Relaxed structures from a DFT study of perovskite SrTiO3 with 1 Ga for Ti and 1 F for O in 8 formula units; lowest arrangement found, stress-free

They can include metastable forms, forms that only their symmetry keeps from distorting, and reference structures, such as a clean host or a free molecule. Many lattices were held, and may come from another functional. Learned potentials proposed many of the starting structures, and made any amorphous part.

A crystal, started in the perovskite structure (1 F, 1 Ga, 23 O, 8 Sr and 7 Ti atoms), loosely relaxed in PBEsol with the lattice free:
40
Lattice="7.7847 -0.0101 -0.0005 -0.0101 7.7832 0.0004 -0.0005 0.0004 7.7951" pbc="T T T"
Sr 3.945 0.067 0.009
Sr 7.678 0.102 0.012
Sr 3.941 3.836 0.013
Sr 7.713 3.833 0.009
O 1.945 3.916 1.761
O 3.868 5.837 1.755
Ti 1.897 5.879 1.832
O 0.034 1.941 1.878
Ga 5.838 1.944 1.941
Ti 1.943 1.973 1.928
Ti 5.801 5.838 1.929
O 5.841 7.747 1.881
O 3.863 1.942 2.005
O 5.841 3.919 2.001
O 0.04 5.829 2.18
O 1.954 7.743 2.178
Sr 3.934 0.067 3.858
Sr 7.728 0.053 3.867
O 5.897 1.888 3.917
O 1.886 2.134 3.902
Sr 3.972 3.808 3.851
Sr 7.713 3.847 3.858
F 2.198 5.594 3.894
O 5.645 5.891 3.9
O 0.042 5.82 5.598
O 1.967 7.741 5.604
O 3.89 1.938 5.775
Ti 1.934 2 5.825
Ti 5.825 1.954 5.833
O 5.851 3.892 5.778
Ti 5.777 5.844 5.828
O 0.016 1.933 5.906
Ti 1.88 5.897 5.94
O 5.847 7.765 5.902
O 1.952 3.902 6.031
O 3.882 5.827 6.035
O 2.01 1.738 7.782
O 5.779 1.999 7.759
O 6.05 5.775 7.781
O 1.709 6.068 7.786

A crystal, started in the perovskite structure (1 F, 1 Ga, 23 O, 8 Sr and 7 Ti atoms), loosely relaxed in PBEsol with the lattice free:
40
Lattice="7.7888 0.0068 -0.0009 0.0068 7.7806 0.0012 -0.0009 0.0012 7.7961" pbc="T T T"
Sr 3.97 0.092 0.025
Sr 7.693 0.051 0.024
O 1.894 1.678 0.007
Sr 3.935 3.821 0.024
Sr 7.696 3.836 0.024
O 5.678 5.737 0.003
O 2.154 6.059 0.01
O 1.959 3.88 1.752
O 0.038 5.798 1.809
Ti 1.934 5.862 1.846
O 3.854 1.903 1.911
Ti 1.933 1.958 1.93
O 5.845 7.725 1.884
O 0.024 1.917 2.008
Ga 5.831 1.925 1.957
O 5.835 3.897 2.033
Ti 5.803 5.818 1.951
O 3.868 5.803 2.171
O 1.935 7.706 2.22
Sr 3.922 0.049 3.876
Sr 7.722 0.05 3.88
O 5.793 1.855 3.934
O 1.985 2.124 3.922
Sr 3.931 3.824 3.865
Sr 7.682 3.806 3.866
F 1.763 5.512 3.913
O 6.023 5.882 3.918
O 3.88 5.767 5.646
O 1.967 7.705 5.599
O 0.006 1.887 5.811
Ti 5.819 1.944 5.848
Ti 1.924 1.984 5.836
O 5.868 3.87 5.781
Ti 5.786 5.831 5.827
O 3.882 1.92 5.91
O 5.829 7.742 5.932
O 0.039 5.815 6.018
Ti 1.918 5.878 5.966
O 1.943 3.867 6.079
O 5.879 1.993 7.776

A crystal, started in the perovskite structure (GaSr8Ti7O23F), relaxed in PBEsol with the lattice free:
{"group": "Pm", "cell": {"a": 7.739, "b": 7.793, "c": 7.831, "beta": 90.02}, "sites": [["F", "1a", 0.7785, 0, 0.0016], ["Ga", "1a", 0.7421, 0, 0.741], ["O", "1a", 0.2157, 0, 0.0003], ["O", "1a", 0.2717, 0, 0.4973], ["O", "1a", 0.4927, 0, 0.7823], ["O", "1a", 0.4967, 0, 0.2163], ["O", "1a", 0.7104, 0, 0.4973], ["O", "1a", 0.9923, 0, 0.2756], ["O", "1a", 0.995, 0, 0.7242], ["O", "1b", 0.2224, 0.5, 0.4991], ["O", "1b", 0.2652, 0.5, 0.9994], ["O", "1b", 0.493, 0.5, 0.7275], ["O", "1b", 0.4943, 0.5, 0.2719], ["O", "1b", 0.7219, 0.5, 0.0006], ["O", "1b", 0.7658, 0.5, 0.4976], ["O", "1b", 0.9945, 0.5, 0.2265], ["O", "1b", 0.9949, 0.5, 0.7712], ["O", "2c", 0.244, 0.2508, 0.7486], ["O", "2c", 0.2447, 0.25, 0.2489], ["O", "2c", 0.7441, 0.2512, 0.7535], ["O", "2c", 0.7449, 0.2478, 0.2446], ["Sr", "2c", 0.4902, 0.2543, 0.5097], ["Sr", "2c", 0.4927, 0.2512, 0.0036], ["Sr", "2c", 0.9952, 0.2531, 0.0037], ["Sr", "2c", 0.9952, 0.2513, 0.5099], ["Ti", "1a", 0.2432, 0, 0.7608], ["Ti", "1a", 0.2437, 0, 0.2586], ["Ti", "1a", 0.74, 0, 0.2696], ["Ti", "1b", 0.2424, 0.5, 0.2583], ["Ti", "1b", 0.2439, 0.5, 0.7589], ["Ti", "1b", 0.7426, 0.5, 0.7603], ["Ti", "1b", 0.7437, 0.5, 0.2579]]}

A crystal, started in the perovskite structure (GaSr8Ti7O23F), relaxed in r2SCAN+rVV10 with the lattice free:
{"group": "Pm", "cell": {"a": 7.759, "b": 7.793, "c": 7.835, "beta": 90.01}, "sites": [["F", "1a", 0.7697, 0, 0.0013], ["Ga", "1a", 0.7424, 0, 0.7416], ["O", "1a", 0.2222, 0, 0.0008], ["O", "1a", 0.2653, 0, 0.498], ["O", "1a", 0.4931, 0, 0.776], ["O", "1a", 0.4965, 0, 0.2229], ["O", "1a", 0.7184, 0, 0.498], ["O", "1a", 0.9919, 0, 0.2685], ["O", "1a", 0.9945, 0, 0.732], ["O", "1b", 0.2278, 0.5, 0.4998], ["O", "1b", 0.2597, 0.5, 0.9999], ["O", "1b", 0.493, 0.5, 0.7337], ["O", "1b", 0.4941, 0.5, 0.2669], ["O", "1b", 0.7275, 0.5, 0.001], ["O", "1b", 0.7601, 0.5, 0.4982], ["O", "1b", 0.9941, 0.5, 0.2331], ["O", "1b", 0.9947, 0.5, 0.7661], ["O", "2c", 0.2439, 0.2508, 0.7495], ["O", "2c", 0.2444, 0.25, 0.25], ["O", "2c", 0.744, 0.2507, 0.7544], ["O", "2c", 0.7444, 0.2477, 0.2451], ["Sr", "2c", 0.491, 0.2536, 0.5091], ["Sr", "2c", 0.493, 0.2511, 0.0025], ["Sr", "2c", 0.9948, 0.252, 0.0027], ["Sr", "2c", 0.9953, 0.2512, 0.5091], ["Ti", "1a", 0.2435, 0, 0.7593], ["Ti", "1a", 0.244, 0, 0.2571], ["Ti", "1a", 0.741, 0, 0.2697], ["Ti", "1b", 0.2429, 0.5, 0.2572], ["Ti", "1b", 0.2438, 0.5, 0.7577], ["Ti", "1b", 0.7431, 0.5, 0.759], ["Ti", "1b", 0.7437, 0.5, 0.2566]]}

A crystal, started in the perovskite structure (GaSr8Ti7O23F), relaxed in LDA with the lattice free:
{"group": "Pm", "cell": {"a": 7.667, "b": 7.734, "c": 7.73, "beta": 90.0}, "sites": [["F", "1a", 0.2197, 0, 0.9976], ["Ga", "1a", 0.258, 0, 0.2582], ["O", "1a", 0.0054, 0, 0.2757], ["O", "1a", 0.0081, 0, 0.722], ["O", "1a", 0.2917, 0, 0.5017], ["O", "1a", 0.5037, 0, 0.785], ["O", "1a", 0.5069, 0, 0.2149], ["O", "1a", 0.727, 0, 0.5005], ["O", "1a", 0.7858, 0, 0.9978], ["O", "1b", 0.0053, 0.5, 0.2239], ["O", "1b", 0.0059, 0.5, 0.7746], ["O", "1b", 0.2315, 0.5, 0.5003], ["O", "1b", 0.2814, 0.5, 0.9976], ["O", "1b", 0.506, 0.5, 0.723], ["O", "1b", 0.507, 0.5, 0.2737], ["O", "1b", 0.7321, 0.5, 0.9985], ["O", "1b", 0.7808, 0.5, 0.4987], ["O", "2c", 0.2556, 0.2478, 0.7547], ["O", "2c", 0.2558, 0.2509, 0.2448], ["O", "2c", 0.7556, 0.25, 0.7488], ["O", "2c", 0.756, 0.2508, 0.2496], ["Sr", "2c", 0.0046, 0.251, 0.4924], ["Sr", "2c", 0.0047, 0.2525, 0.9984], ["Sr", "2c", 0.5071, 0.2515, 0.9984], ["Sr", "2c", 0.5095, 0.254, 0.4923], ["Ti", "1a", 0.2595, 0, 0.7309], ["Ti", "1a", 0.7558, 0, 0.7452], ["Ti", "1a", 0.7562, 0, 0.2432], ["Ti", "1b", 0.2561, 0.5, 0.7458], ["Ti", "1b", 0.2567, 0.5, 0.2435], ["Ti", "1b", 0.7562, 0.5, 0.2445], ["Ti", "1b", 0.7568, 0.5, 0.7449]]}
